Relaxed point defects in Sn4ZrLuGaO13 (C2/m)

Each is one defect in a periodic cell, named by the atoms that it adds and removes. Nearby atoms may have rearranged, and its site needn't be the most stable one. Unless it was free, the lattice is the bulk crystal's, which may come from another functional.

Lu in place of one Zr atom (Ga12Lu13O156Sn48Zr11, charge -1), relaxed in r2SCAN:
240
Lattice="3.5717 -8.0381 12.3553 12.915 -8.0381 0.0532 3.5717 11.2534 12.3553" pbc="T T T"
Sn 12.911 -8.039 0.064
Ga 4.301 -3.218 1.365
Sn 9.801 -6.422 1.498
O 8.534 -4.807 1.947
O 6.054 -3.212 1.993
O 3.063 0 2.739
Sn 6.853 -4.822 3.119
Lu 1.425 -1.61 3.145
Sn 6.85 -1.607 3.123
Lu 1.425 1.608 3.144
O 10.57 -6.331 3.345
O 10.589 -3.191 3.38
O 13.186 -8.039 3.732
O 13.11 -4.808 3.755
O 5.096 -4.826 4.143
O 5.097 -1.607 4.145
O 7.505 -6.428 4.238
O 7.511 -3.214 4.236
Lu 11.244 -8.039 4.562
Zr 11.263 -4.841 4.581
Sn 3.892 -3.218 4.748
Sn 3.882 0 4.745
O 2.66 -1.616 5.033
O 2.66 1.615 5.034
O 9.387 -8.038 5.733
O 9.419 -4.814 5.688
O 9.43 -1.602 5.68
O 11.808 -9.727 5.834
O 11.808 -6.349 5.835
O 11.794 -3.192 5.808
Sn 8.235 -6.432 6.217
Sn 8.242 -3.214 6.208
Sn 8.243 0 6.206
O 4.688 -3.216 6.612
O 4.688 0.001 6.609
O 4.691 3.218 6.611
O 7.045 -4.82 6.743
O 7.052 -1.606 6.738
O 7.054 1.608 6.737
O 13.847 -11.265 7.399
O 13.841 -8.037 7.391
O 13.848 -4.81 7.399
O 13.838 -1.603 7.384
Sn 12.604 -9.65 7.656
Sn 12.604 -6.424 7.656
Sn 12.601 -3.213 7.658
Sn 12.599 0 7.659
Zr 5.222 -4.823 7.838
Zr 5.221 -1.608 7.831
Zr 5.222 1.607 7.831
Zr 5.225 4.823 7.836
O 8.962 -6.423 8.194
O 8.969 -3.212 8.183
O 8.971 0.002 8.178
O 8.971 3.215 8.179
O 11.406 -8.037 8.29
O 11.407 -4.81 8.303
O 11.397 -1.604 8.277
O 11.396 1.608 8.272
O 3.381 -1.606 8.65
O 3.378 -4.824 8.653
O 3.383 1.609 8.651
O 3.383 4.824 8.651
O 5.882 -6.429 9.033
O 5.888 -3.211 9.027
O 5.89 0.002 9.024
O 5.891 3.214 9.026
Lu 15.058 -11.254 9.269
Sn 9.639 -8.037 9.288
Lu 15.056 -8.037 9.263
Sn 9.639 -4.819 9.297
Lu 15.059 -4.821 9.268
Sn 9.638 -1.606 9.291
Lu 15.057 -1.608 9.266
Sn 9.639 1.608 9.289
O 13.446 -12.866 9.678
O 13.452 -9.645 9.676
O 13.453 -6.426 9.677
O 13.449 -3.21 9.676
O 13.442 -0.001 9.672
O 10.43 -9.644 10.427
O 7.928 -8.038 10.434
O 10.431 -6.428 10.427
O 7.927 -4.819 10.436
O 10.43 -3.208 10.428
O 7.928 -1.605 10.433
O 10.433 0.002 10.42
O 7.929 1.607 10.432
O 10.432 3.213 10.42
O 7.929 4.821 10.433
Sn 6.68 -6.43 10.911
Sn 6.68 -3.213 10.908
Sn 6.681 0.001 10.905
Sn 6.682 3.215 10.907
Sn 6.681 6.43 10.909
Ga 12.19 -9.641 11.04
Ga 12.19 -6.43 11.04
Ga 12.19 -3.217 11.044
Ga 12.19 -0.004 11.048
Ga 12.189 3.215 11.048
O 15.866 -14.471 11.27
O 15.874 -11.245 11.267
O 15.868 -8.035 11.271
O 15.868 -4.825 11.273
O 15.872 -1.616 11.264
O 15.865 1.608 11.269
O 5.51 -8.038 11.489
O 5.511 -4.819 11.486
O 5.511 -1.604 11.486
O 5.511 1.608 11.485
O 5.511 4.82 11.486
O 5.51 8.035 11.485
O 12.454 -11.246 11.961
O 12.458 -8.035 11.964
O 12.456 -4.824 11.965
O 12.453 -1.613 11.963
O 12.45 1.606 11.96
O 12.45 4.823 11.961
Sn 16.482 -12.858 12.406
Sn 3.572 -1.604 12.357
Sn 16.482 -0.004 12.405
Sn 3.573 1.607 12.359
Sn 3.572 4.82 12.358
O 7.609 -9.648 12.8
O 7.61 -6.429 12.8
O 7.605 -3.212 12.799
O 7.602 0.001 12.8
O 7.602 3.213 12.8
O 7.605 6.426 12.8
O 14.536 -12.846 13.241
O 14.535 -0.016 13.241
O 14.548 -9.64 13.275
O 14.55 -6.43 13.281
O 14.548 -3.22 13.276
O 14.542 3.214 13.276
O 4.199 -6.421 13.483
O 4.198 -3.21 13.491
O 4.198 0.002 13.497
O 4.198 3.213 13.497
O 4.197 6.425 13.491
O 4.198 9.635 13.483
Ga 7.875 -8.038 13.72
Ga 7.872 -4.82 13.72
Ga 7.867 -1.606 13.721
Ga 7.869 1.607 13.723
Ga 7.871 4.82 13.722
Sn 13.375 -11.25 13.859
Sn 13.376 -8.037 13.859
Sn 13.377 -4.824 13.86
Sn 13.375 -1.611 13.86
Sn 13.372 1.597 13.853
O 12.125 -9.639 14.33
O 9.633 -8.036 14.346
O 12.128 -6.43 14.334
O 9.629 -4.823 14.348
O 12.124 -3.222 14.331
O 12.103 -0.017 14.302
O 9.622 1.607 14.35
O 12.125 3.214 14.331
O 9.624 4.821 14.349
O 9.62 -1.612 14.35
O 6.629 -4.807 15.097
O 6.617 -1.601 15.096
O 6.615 1.606 15.096
O 6.619 4.814 15.095
O 6.629 8.022 15.096
Sn 10.422 -6.43 15.48
Lu 4.999 -3.214 15.499
Sn 10.422 -3.216 15.479
Lu 5 -0.001 15.504
Sn 10.422 -0.002 15.475
Lu 5.001 3.216 15.504
Sn 10.425 3.214 15.479
Lu 5.001 6.428 15.499
O 14.166 -8.032 15.739
O 14.167 -4.828 15.74
O 14.16 -1.632 15.737
O 14.14 1.507 15.701
O 16.68 -9.641 16.118
O 16.68 -6.43 16.12
O 16.68 -3.219 16.117
O 16.681 -0.017 16.108
O 8.669 -6.429 16.501
O 8.667 -3.213 16.501
O 8.663 -0.001 16.497
O 8.663 3.213 16.498
O 11.088 -8.037 16.592
O 11.087 -4.823 16.593
O 11.082 -1.61 16.592
O 11.075 1.602 16.593
Zr 14.832 -9.651 16.931
Zr 14.833 -6.431 16.933
Zr 14.834 -3.21 16.932
Zr 14.835 0.017 16.936
Sn 7.462 -4.82 17.104
Sn 7.46 -1.607 17.107
Sn 7.461 1.607 17.108
Sn 7.462 4.821 17.107
O 6.225 -3.211 17.385
O 6.223 0.001 17.385
O 6.223 3.214 17.385
O 6.226 6.427 17.383
O 13.004 -6.43 18.035
O 13.002 -3.22 18.035
O 12.99 -0.009 18.043
O 15.368 -8.034 18.158
O 15.368 -4.827 18.158
O 15.366 -1.63 18.164
Sn 11.815 -4.822 18.563
Sn 11.815 -1.608 18.564
Sn 11.807 1.609 18.572
O 8.258 -1.609 18.969
O 8.248 1.604 18.973
O 8.249 4.825 18.972
O 10.624 -3.216 19.093
O 10.616 -0.004 19.097
O 10.591 3.215 19.106
O 17.408 -6.431 19.739
O 17.409 -3.219 19.741
Sn 16.171 -4.823 20.014
Sn 16.172 -1.609 20.015
Zr 8.794 0 20.193
Zr 8.789 3.216 20.196
O 12.541 -1.609 20.539
O 12.533 1.601 20.549
O 14.968 -3.219 20.632
O 14.978 -0.011 20.658
O 6.946 -0.001 21.004
O 6.939 3.214 21.003
O 9.46 -1.61 21.384
O 9.452 1.605 21.388
Lu 18.627 -6.431 21.626
Sn 13.21 -3.215 21.646
Lu 18.627 -3.215 21.626
Sn 13.212 -0.002 21.653
O 17.013 -4.825 22.027
O 14.001 -1.614 22.784
O 11.499 -0.002 22.792
Sn 10.252 1.608 23.266
Ga 15.761 -1.604 23.403

Ga in place of one Sn atom (Ga13Lu12O156Sn47Zr12, charge -1), relaxed in r2SCAN:
240
Lattice="3.5717 -8.0381 12.3553 12.915 -8.0381 0.0532 3.5717 11.2534 12.3553" pbc="T T T"
Ga 4.301 -3.216 1.372
Sn 9.813 -6.43 1.501
O 8.561 -4.825 1.985
O 6.055 -3.22 2.01
O 3.045 -0.001 2.743
Sn 6.856 -4.828 3.141
Lu 1.423 -1.608 3.149
Sn 6.853 -1.61 3.133
Lu 1.423 1.606 3.148
O 10.605 -6.427 3.38
O 10.596 -3.216 3.383
O 13.107 -8.039 3.765
O 13.107 -4.822 3.766
O 5.088 -4.824 4.148
O 5.092 -1.609 4.149
O 7.515 -3.215 4.249
O 7.519 -6.426 4.258
Zr 11.256 -8.038 4.584
Zr 11.258 -4.825 4.583
Sn 3.886 -3.216 4.756
Sn 3.888 0 4.753
O 2.651 -1.607 5.029
O 2.651 1.607 5.029
O 9.423 -8.038 5.65
O 9.433 -4.817 5.68
O 9.432 -1.606 5.683
O 11.79 -9.646 5.8
O 11.79 -6.43 5.799
O 11.8 -3.209 5.796
Sn 8.243 -3.217 6.223
Sn 8.241 -0.001 6.218
Sn 8.261 -6.436 6.253
O 4.685 -3.211 6.614
O 4.688 0.002 6.614
O 4.687 3.213 6.616
O 7.049 -4.82 6.744
O 7.051 -1.606 6.747
O 7.053 1.608 6.748
O 13.816 -11.233 7.392
O 13.815 -8.038 7.397
O 13.816 -4.843 7.393
O 13.834 -1.611 7.383
Sn 12.549 -9.625 7.691
Sn 12.548 -6.45 7.69
Sn 12.597 -3.223 7.659
Sn 12.596 -0.003 7.66
Zr 5.222 -4.823 7.84
Zr 5.215 -1.608 7.843
Zr 5.216 1.607 7.845
Zr 5.219 4.822 7.843
O 8.98 -6.484 8.188
O 8.971 -3.235 8.185
O 8.974 -0.006 8.184
O 8.974 3.223 8.184
O 11.347 -8.038 8.298
O 11.385 -4.813 8.262
O 11.394 -1.61 8.269
O 11.394 1.608 8.27
O 3.372 -4.814 8.646
O 3.37 4.814 8.647
O 3.373 -1.601 8.654
O 3.374 1.602 8.656
O 5.882 -6.426 9.023
O 5.882 -3.211 9.033
O 5.889 0.001 9.032
O 5.887 3.214 9.033
Lu 15.044 -11.246 9.263
Ga 9.644 -8.038 9.276
Lu 15.034 -8.039 9.27
Sn 9.633 -4.887 9.288
Lu 15.04 -4.831 9.265
Sn 9.638 -1.63 9.293
Lu 15.055 -1.611 9.266
Sn 9.639 1.609 9.292
O 13.443 -12.864 9.675
O 13.434 -9.648 9.69
O 13.433 -6.428 9.69
O 13.441 -3.213 9.676
O 13.444 0.001 9.67
O 10.412 -9.609 10.398
O 7.969 -8.038 10.393
O 10.41 -6.466 10.399
O 7.929 -4.815 10.435
O 10.43 -3.232 10.414
O 7.929 -1.61 10.437
O 10.435 -0.005 10.417
O 7.932 1.608 10.437
O 10.435 3.222 10.417
O 7.928 4.827 10.436
Sn 6.733 -6.453 10.889
Sn 6.68 -3.223 10.914
Sn 6.686 -0.002 10.912
Sn 6.687 3.219 10.913
Sn 6.681 6.439 10.916
Ga 12.138 -9.631 11.037
Ga 12.136 -6.445 11.037
Ga 12.18 -3.226 11.046
Ga 12.19 -0.003 11.045
Ga 12.191 3.22 11.045
O 15.868 -14.471 11.267
O 15.873 -11.254 11.267
O 15.869 -8.038 11.273
O 15.867 -4.822 11.27
O 15.871 -1.607 11.268
O 15.866 1.609 11.268
O 5.525 -8.038 11.485
O 5.524 -4.841 11.485
O 5.513 -1.607 11.492
O 5.515 1.609 11.49
O 5.512 4.824 11.492
O 5.523 8.056 11.485
O 12.451 -11.244 11.967
O 12.457 -8.038 11.976
O 12.449 -4.832 11.968
O 12.454 -1.612 11.965
O 12.455 1.608 11.964
O 12.455 4.828 11.965
Sn 3.588 -8.038 12.348
Sn 3.586 -4.826 12.348
Sn 3.586 8.041 12.349
Sn 3.573 -1.609 12.357
Sn 3.572 1.608 12.357
Sn 3.573 4.823 12.356
O 7.615 -9.648 12.811
O 7.614 -6.431 12.811
O 7.603 -3.214 12.811
O 7.607 0.002 12.809
O 7.608 3.214 12.809
O 7.605 6.427 12.812
O 14.554 -12.86 13.273
O 14.558 -9.647 13.292
O 14.556 -6.429 13.293
O 14.549 -3.216 13.279
O 14.552 -0.002 13.272
O 14.553 3.215 13.272
O 4.192 -6.432 13.498
O 4.203 -3.218 13.494
O 4.198 0 13.497
O 4.197 3.216 13.496
O 4.199 6.431 13.494
O 4.192 9.646 13.499
Ga 7.875 -8.04 13.723
Ga 7.869 -4.825 13.725
Ga 7.871 -1.607 13.729
Ga 7.877 1.609 13.733
Ga 7.877 4.821 13.733
Sn 13.378 -11.255 13.852
Sn 13.375 -8.039 13.852
Sn 13.374 -4.825 13.854
Sn 13.379 -1.606 13.857
Sn 13.384 1.608 13.857
O 12.134 -9.648 14.348
O 12.132 -6.43 14.348
O 12.13 -3.214 14.341
O 12.131 0.001 14.337
O 12.134 3.215 14.342
O 9.628 -8.039 14.366
O 9.624 -4.821 14.362
O 9.625 -1.605 14.362
O 9.63 1.61 14.368
O 9.63 4.818 14.369
O 6.614 -4.822 15.101
O 6.613 -1.607 15.101
O 6.614 1.606 15.1
O 6.614 4.82 15.101
O 6.613 8.037 15.1
Sn 10.423 -6.431 15.488
Lu 4.996 -3.216 15.502
Sn 10.422 -3.214 15.487
Lu 4.997 0 15.503
Sn 10.427 0.003 15.496
Lu 4.998 3.215 15.503
Sn 10.435 3.215 15.511
Lu 4.998 6.43 15.503
O 14.165 -8.036 15.739
O 14.165 -4.823 15.739
O 14.168 -1.608 15.74
O 14.176 1.603 15.736
O 16.676 -9.645 16.119
O 16.677 -6.43 16.121
O 16.676 -3.217 16.116
O 16.679 -0.003 16.121
O 8.664 -6.429 16.505
O 8.661 -3.215 16.504
O 8.659 -0.002 16.503
O 8.658 3.214 16.504
O 11.086 -8.038 16.603
O 11.086 -4.821 16.602
O 11.087 -1.61 16.602
O 11.09 1.601 16.613
Zr 14.827 -9.648 16.929
Zr 14.829 -6.431 16.931
Zr 14.829 -3.214 16.931
Zr 14.832 0.003 16.94
Sn 7.458 -4.823 17.111
Sn 7.455 -1.608 17.113
Sn 7.456 1.607 17.114
Sn 7.456 4.822 17.114
O 6.219 -3.217 17.387
O 6.217 -0.002 17.386
O 6.217 3.214 17.386
O 6.217 6.431 17.385
O 13.004 -6.43 18.04
O 13.004 -3.217 18.038
O 13.005 -0.006 18.034
O 15.367 -8.038 18.154
O 15.368 -4.824 18.155
O 15.372 -1.613 18.152
Sn 11.813 -4.822 18.573
Sn 11.817 -1.606 18.577
Sn 11.833 1.613 18.608
O 8.256 -1.612 18.971
O 8.248 1.603 18.973
O 8.247 4.827 18.973
O 10.622 -3.216 19.101
O 10.621 -0.004 19.097
O 10.604 3.215 19.066
O 17.403 -6.431 19.737
O 17.407 -3.212 19.737
Sn 16.169 -4.819 20.016
Sn 16.17 -1.6 20.016
Zr 8.797 0.001 20.195
Zr 8.808 3.216 20.191
O 12.541 -1.586 20.54
O 12.551 1.661 20.544
O 14.966 -3.212 20.623
O 14.956 -0.01 20.617
O 6.946 -0.005 21.003
O 6.95 3.216 20.998
O 9.452 -1.612 21.389
O 9.454 1.603 21.378
Lu 18.633 -6.429 21.617
Sn 13.21 -3.192 21.648
Lu 18.634 -3.212 21.617
Sn 13.205 0.065 21.644
O 17.016 -4.822 22.025
O 14.003 -1.59 22.769
O 11.501 -0.008 22.79
Sn 10.305 1.63 23.245
Ga 15.754 -1.597 23.401

Ga in place of one Zr atom (Ga13Lu12O156Sn48Zr11, charge -1), relaxed in r2SCAN:
240
Lattice="3.5717 -8.0381 12.3553 12.915 -8.0381 0.0532 3.5717 11.2534 12.3553" pbc="T T T"
Sn 12.913 -8.038 0.07
Ga 4.267 -3.208 1.385
Sn 9.817 -6.445 1.549
O 8.551 -4.827 1.986
O 6.031 -3.213 1.999
O 2.989 -0.001 2.763
Sn 6.838 -4.821 3.122
Sn 6.831 -1.606 3.124
Lu 1.323 -1.577 3.211
Lu 1.322 1.574 3.212
O 10.584 -6.489 3.419
O 10.582 -3.231 3.392
O 12.97 -8.04 3.794
O 13.084 -4.799 3.766
O 5.075 -4.818 4.136
O 5.069 -1.603 4.144
O 7.499 -6.427 4.233
O 7.495 -3.211 4.241
Ga 11.226 -8.04 4.607
Zr 11.241 -4.909 4.579
Sn 3.864 -3.212 4.751
Sn 3.859 0 4.756
O 2.626 -1.609 5.045
O 2.625 1.607 5.045
O 9.484 -8.039 5.614
O 9.428 -4.806 5.678
O 9.423 -1.607 5.681
O 11.768 -9.592 5.787
O 11.768 -6.486 5.786
O 11.786 -3.235 5.797
Sn 8.292 -6.444 6.179
Sn 8.234 -3.217 6.209
Sn 8.241 0.001 6.209
O 4.689 -3.215 6.606
O 4.68 0 6.612
O 4.679 3.215 6.61
O 7.063 -4.84 6.733
O 7.049 -1.605 6.739
O 7.05 1.607 6.738
O 13.834 -11.247 7.373
O 13.85 -8.039 7.383
O 13.831 -4.83 7.373
O 13.834 -1.61 7.38
Sn 12.589 -9.633 7.617
Sn 12.587 -6.446 7.615
Sn 12.593 -3.221 7.646
Sn 12.598 0 7.654
Zr 5.235 -4.825 7.825
Zr 5.218 -1.608 7.835
Zr 5.217 1.607 7.834
Zr 5.217 4.821 7.835
O 8.983 -6.435 8.17
O 8.968 -3.213 8.181
O 8.971 0.002 8.182
O 8.972 3.215 8.184
O 11.414 -8.039 8.308
O 11.398 -4.828 8.268
O 11.396 -1.608 8.268
O 11.395 1.608 8.265
O 3.385 -4.822 8.638
O 3.373 4.823 8.648
O 3.382 -1.608 8.654
O 3.38 1.607 8.655
O 5.893 -6.432 9.024
O 5.893 -3.216 9.023
O 5.89 0.001 9.025
O 5.889 3.215 9.025
Lu 15.053 -11.254 9.258
Sn 9.643 -8.039 9.292
Lu 15.048 -8.039 9.265
Sn 9.641 -4.826 9.286
Lu 15.045 -4.827 9.259
Sn 9.642 -1.607 9.292
Lu 15.054 -1.604 9.262
Sn 9.645 1.609 9.296
O 13.448 -12.864 9.667
O 13.448 -9.651 9.66
O 13.445 -6.428 9.661
O 13.443 -3.213 9.666
O 13.446 0.004 9.669
O 10.433 -9.651 10.426
O 7.928 -8.039 10.429
O 10.431 -6.427 10.425
O 7.929 -4.825 10.431
O 10.437 -3.215 10.418
O 7.931 -1.608 10.437
O 10.442 0.002 10.421
O 7.931 1.607 10.435
O 10.449 3.215 10.422
O 7.932 4.823 10.439
Sn 6.68 -6.432 10.911
Sn 6.68 -3.217 10.909
Sn 6.679 0 10.907
Sn 6.68 3.215 10.907
Sn 6.681 6.432 10.908
Ga 12.198 -9.649 11.034
Ga 12.195 -6.431 11.034
Ga 12.195 -3.213 11.046
Ga 12.201 0.008 11.055
Ga 12.208 3.216 11.066
O 15.875 -14.47 11.268
O 15.858 -11.259 11.27
O 15.858 -8.038 11.273
O 15.858 -4.823 11.268
O 15.858 -1.603 11.271
O 15.876 1.608 11.268
O 5.507 -8.038 11.488
O 5.506 -4.823 11.484
O 5.505 -1.608 11.48
O 5.506 1.608 11.483
O 5.505 4.823 11.48
O 5.506 8.038 11.484
O 12.463 -11.255 11.966
O 12.461 -8.039 11.96
O 12.46 -4.824 11.964
O 12.462 -1.606 11.969
O 12.47 1.606 11.982
O 12.47 4.826 11.981
Sn 16.481 -12.866 12.418
Sn 16.477 -9.648 12.407
Sn 16.479 -6.431 12.41
Sn 16.478 -3.215 12.407
Sn 16.483 0.004 12.419
O 7.586 -9.642 12.811
O 7.587 -6.435 12.811
O 7.587 -3.221 12.811
O 7.595 -0.002 12.803
O 7.594 3.215 12.803
O 7.586 6.436 12.81
O 14.549 -12.868 13.297
O 14.542 -9.648 13.287
O 14.543 -6.432 13.289
O 14.543 -3.215 13.285
O 14.55 0.005 13.297
O 14.538 3.215 13.251
O 4.193 -6.429 13.509
O 4.194 -3.212 13.49
O 4.192 -0.001 13.493
O 4.191 3.215 13.492
O 4.195 6.425 13.49
O 4.195 9.644 13.509
Ga 7.822 -8.038 13.749
Ga 7.838 -4.83 13.74
Ga 7.859 -1.61 13.724
Ga 7.859 1.607 13.724
Ga 7.859 4.825 13.723
Sn 13.371 -11.259 13.87
Sn 13.367 -8.041 13.865
Sn 13.369 -4.824 13.868
Sn 13.376 -1.604 13.871
Sn 13.391 1.622 13.905
O 12.115 -9.646 14.337
O 12.115 -6.432 14.339
O 12.119 -3.216 14.337
O 12.127 0.003 14.342
O 9.613 1.604 14.35
O 12.101 3.214 14.309
O 9.612 4.825 14.349
O 9.59 -8.037 14.363
O 9.602 -4.826 14.358
O 9.616 -1.61 14.35
O 6.585 -4.839 15.111
O 6.606 -1.607 15.098
O 6.605 1.605 15.096
O 6.605 4.819 15.097
O 6.585 8.053 15.111
Sn 10.402 -6.433 15.481
Lu 4.991 -3.223 15.497
Sn 10.409 -3.219 15.48
Lu 4.99 -0.003 15.503
Sn 10.416 -0.002 15.478
Lu 4.99 3.214 15.502
Sn 10.419 3.215 15.476
Lu 4.993 6.435 15.497
O 14.161 -8.043 15.745
O 14.162 -4.818 15.746
O 14.156 -1.594 15.748
O 14.158 1.665 15.775
O 16.673 -9.648 16.116
O 16.674 -6.432 16.118
O 16.674 -3.216 16.117
O 16.656 -0.026 16.121
O 8.642 -6.434 16.503
O 8.647 -3.221 16.496
O 8.654 -0.004 16.494
O 8.656 3.214 16.492
O 11.072 -8.038 16.595
O 11.073 -4.827 16.596
O 11.069 -1.613 16.597
O 11.073 1.604 16.588
Zr 14.828 -9.679 16.933
Zr 14.829 -6.431 16.934
Zr 14.831 -3.184 16.936
Zr 14.815 0.083 16.936
Sn 7.433 -4.828 17.107
Sn 7.451 -1.609 17.108
Sn 7.455 1.607 17.104
Sn 7.455 4.822 17.104
O 6.209 -3.211 17.389
O 6.216 0.001 17.385
O 6.217 3.214 17.383
O 6.212 6.424 17.387
O 13 -6.431 18.035
O 12.995 -3.217 18.036
O 13 -0.019 18.034
O 15.365 -8.044 18.153
O 15.366 -4.819 18.155
O 15.36 -1.59 18.155
Sn 11.864 1.619 18.535
Sn 11.813 -4.824 18.565
Sn 11.806 -1.607 18.566
O 8.263 -1.608 18.964
O 8.266 1.61 18.96
O 8.267 4.819 18.96
O 10.619 -3.219 19.095
O 10.635 0.016 19.089
O 10.659 3.214 19.08
O 17.409 -6.43 19.736
O 17.409 -3.213 19.737
Sn 16.171 -4.821 20.012
Sn 16.168 -1.603 20.004
Zr 8.807 0.002 20.182
Zr 8.814 3.215 20.178
O 12.54 -1.611 20.538
O 12.555 1.61 20.526
O 14.968 -3.215 20.621
O 14.971 0.004 20.624
O 6.954 0 20.995
O 6.964 3.216 20.993
O 9.462 -1.609 21.379
O 9.464 1.608 21.38
Lu 18.637 -6.427 21.618
Lu 18.638 -3.216 21.616
Sn 13.215 0.001 21.643
Sn 13.217 -3.216 21.651
O 17.021 -4.822 22.027
O 14.014 -1.609 22.774
O 11.501 0.001 22.786
Sn 10.252 1.608 23.267
Ga 15.773 -1.615 23.407
